Relaxed point defects in ScTi3Ni12 (Im-3m)

Each is one defect in a periodic cell, named by the atoms that it adds and removes. Nearby atoms may have rearranged, and its site needn't be the most stable one. Unless it was free, the lattice is the bulk crystal's, which may come from another functional.

One Sc vacancy (Ni48Sc3Ti12, net moment 2.8 μB), relaxed in r2SCAN:
63
Lattice="7.188 7.188 0 0 -7.188 7.188 7.188 0 -7.188" pbc="T T T"
Ni 5.424 0 -5.424
Ni 7.188 1.764 -5.424
Ni 5.422 -1.766 -3.601
Ni 8.954 -1.766 -3.601
Ti 3.594 0 -3.594
Ti 7.188 0 -3.599
Ni 5.422 1.766 -3.601
Ni 8.954 1.766 -3.601
Ti 7.188 3.594 -3.594
Sc 10.782 3.594 -3.594
Ni 5.422 -3.601 -1.766
Ni 8.954 -3.601 -1.766
Ni 3.587 -1.766 -1.766
Ni 7.188 -1.821 -1.821
Ni 10.789 -1.766 -1.766
Ni 1.764 0 -1.764
Ni 5.367 0 -1.821
Ni 9.009 0 -1.821
Ni 3.587 1.766 -1.766
Ni 7.188 1.821 -1.821
Ni 10.789 1.766 -1.766
Ni 5.422 3.601 -1.766
Ni 8.954 3.601 -1.766
Ni 7.188 5.424 -1.764
Ni 5.424 -5.424 0
Ti 3.594 -3.594 0
Ti 7.188 -3.599 0
Ni 1.764 -1.764 0
Ni 5.367 -1.821 0
Ni 9.009 -1.821 0
Ti 3.589 0 0
Sc 7.188 0 0
Ti 10.787 0 0
Ni 1.764 1.764 0
Ni 5.367 1.821 0
Ni 9.009 1.821 0
Ti 3.594 3.594 0
Ti 7.188 3.599 0
Ni 5.424 5.424 0
Ni 5.422 -3.601 1.766
Ni 8.954 -3.601 1.766
Ni 0 -1.764 1.764
Ni 3.587 -1.766 1.766
Ni 7.188 -1.821 1.821
Ni 10.789 -1.766 1.766
Ni 1.764 0 1.764
Ni 5.367 0 1.821
Ni 9.009 0 1.821
Ni 3.587 1.766 1.766
Ni 7.188 1.821 1.821
Ni 10.789 1.766 1.766
Ni 5.422 3.601 1.766
Ni 8.954 3.601 1.766
Ti 0 -3.594 3.594
Sc 3.594 -3.594 3.594
Ni 5.422 -1.766 3.601
Ni 8.954 -1.766 3.601
Ti 3.594 0 3.594
Ti 7.188 0 3.599
Ni 5.422 1.766 3.601
Ni 8.954 1.766 3.601
Ni 0 -5.424 5.424
Ni 5.424 0 5.424

One Ti vacancy (Ni48Sc4Ti11, net moment 3.6 μB), relaxed in r2SCAN:
63
Lattice="7.188 7.188 0 0 -7.188 7.188 7.188 0 -7.188" pbc="T T T"
Ni 5.368 0.003 -5.362
Ni 9.008 0.003 -5.362
Ni 7.188 1.862 -5.326
Ni 5.42 -1.772 -3.594
Ni 8.956 -1.772 -3.594
Ti 3.594 0 -3.594
Ti 7.188 0.007 -3.594
Ni 5.443 1.802 -3.594
Ni 8.933 1.802 -3.594
Sc 10.788 3.594 -3.594
Ni 7.188 1.862 -1.862
Ni 7.188 5.326 -1.862
Ni 5.42 -3.594 -1.772
Ni 8.956 -3.594 -1.772
Ni 3.597 -1.772 -1.772
Ni 7.188 -1.823 -1.823
Ni 10.779 -1.772 -1.772
Ni 5.368 0.003 -1.826
Ni 9.008 0.003 -1.826
Ni 3.591 1.772 -1.772
Ni 10.785 1.772 -1.772
Ni 5.443 3.594 -1.802
Ni 8.933 3.594 -1.802
Ni 5.368 -5.362 0.003
Ni 9.008 -5.362 0.003
Ti 3.594 -3.594 0
Ti 7.188 -3.594 0.007
Ni 5.368 -1.826 0.003
Ni 9.008 -1.826 0.003
Sc 0 0 0
Ti 3.594 0 0
Sc 7.188 0 0
Ti 10.782 0 0
Ni 5.368 1.826 -0.003
Ni 9.008 1.826 -0.003
Ti 3.594 3.594 0
Ti 7.188 3.594 -0.007
Ni 5.368 5.362 -0.003
Ni 9.008 5.362 -0.003
Ni 5.443 -3.594 1.802
Ni 8.933 -3.594 1.802
Ni 0 -1.823 1.823
Ni 3.591 -1.772 1.772
Ni 10.785 -1.772 1.772
Ni 5.368 -0.003 1.826
Ni 9.008 -0.003 1.826
Ni 3.597 1.772 1.772
Ni 7.188 1.823 1.823
Ni 10.779 1.772 1.772
Ni 5.42 3.594 1.772
Ni 8.956 3.594 1.772
Ni 7.188 -1.862 1.862
Ti 0 -3.594 3.594
Sc 3.588 -3.594 3.594
Ni 5.443 -1.802 3.594
Ni 8.933 -1.802 3.594
Ti 3.594 0 3.594
Ti 7.188 -0.007 3.594
Ni 5.42 1.772 3.594
Ni 8.956 1.772 3.594
Ni 0 -5.365 5.365
Ni 5.368 -0.003 5.362
Ni 9.008 -0.003 5.362

One Ni vacancy (Ni47Sc4Ti12), relaxed in r2SCAN:
63
Lattice="7.188 7.188 0 0 -7.188 7.188 7.188 0 -7.188" pbc="T T T"
Ni 12.573 5.387 -7.186
Sc 7.188 0.117 -7.071
Ni 7.188 -1.799 -5.366
Ti 7.188 -3.59 -3.59
Ni 5.42 -1.766 -3.595
Ni 8.956 -1.766 -3.595
Ti 7.188 0.035 -3.635
Ni 5.417 1.768 -3.617
Ni 8.959 1.768 -3.617
Ti 7.188 3.549 -3.639
Sc 10.785 3.595 -3.593
Ni 7.188 -5.366 -1.799
Ni 5.42 -3.595 -1.766
Ni 8.956 -3.595 -1.766
Ni 3.589 -1.772 -1.772
Ni 7.188 -1.825 -1.825
Ni 10.787 -1.772 -1.772
Ni 1.803 0.002 -1.801
Ni 5.375 -0.002 -1.837
Ni 9.001 -0.002 -1.837
Ni 12.573 0.002 -1.801
Ni 3.606 1.769 -1.782
Ni 7.188 1.816 -1.849
Ni 10.77 1.769 -1.782
Ni 5.432 3.595 -1.784
Ni 8.944 3.595 -1.784
Ni 7.188 5.384 -1.804
Ti 7.188 -3.635 0.035
Ni 1.803 -1.801 0.002
Ni 5.375 -1.837 -0.002
Ni 9.001 -1.837 -0.002
Ti 3.607 -0.009 -0.009
Sc 7.188 -0.005 -0.005
Ti 10.769 -0.009 -0.009
Ni 1.867 1.833 -0.017
Ni 5.372 1.822 -0.003
Ni 9.004 1.822 -0.003
Ni 12.509 1.833 -0.017
Ti 3.615 3.605 -0.007
Ti 7.188 3.599 -0.004
Ti 10.76 3.605 -0.007
Ni 5.417 -3.617 1.768
Ni 8.959 -3.617 1.768
Ni 3.606 -1.782 1.769
Ni 7.188 -1.849 1.816
Ni 10.77 -1.782 1.769
Ni 1.867 -0.017 1.833
Ni 5.372 -0.003 1.822
Ni 9.004 -0.003 1.822
Ni 12.509 -0.017 1.833
Ni 3.588 1.772 1.772
Ni 7.188 1.822 1.822
Ni 10.788 1.772 1.772
Ni 5.422 3.597 1.771
Ni 8.954 3.597 1.771
Sc 3.591 -3.593 3.595
Ni 5.432 -1.784 3.595
Ni 8.944 -1.784 3.595
Ti 3.615 -0.007 3.605
Ti 7.188 -0.004 3.599
Ti 10.76 -0.007 3.605
Ni 5.422 1.771 3.597
Ni 8.954 1.771 3.597
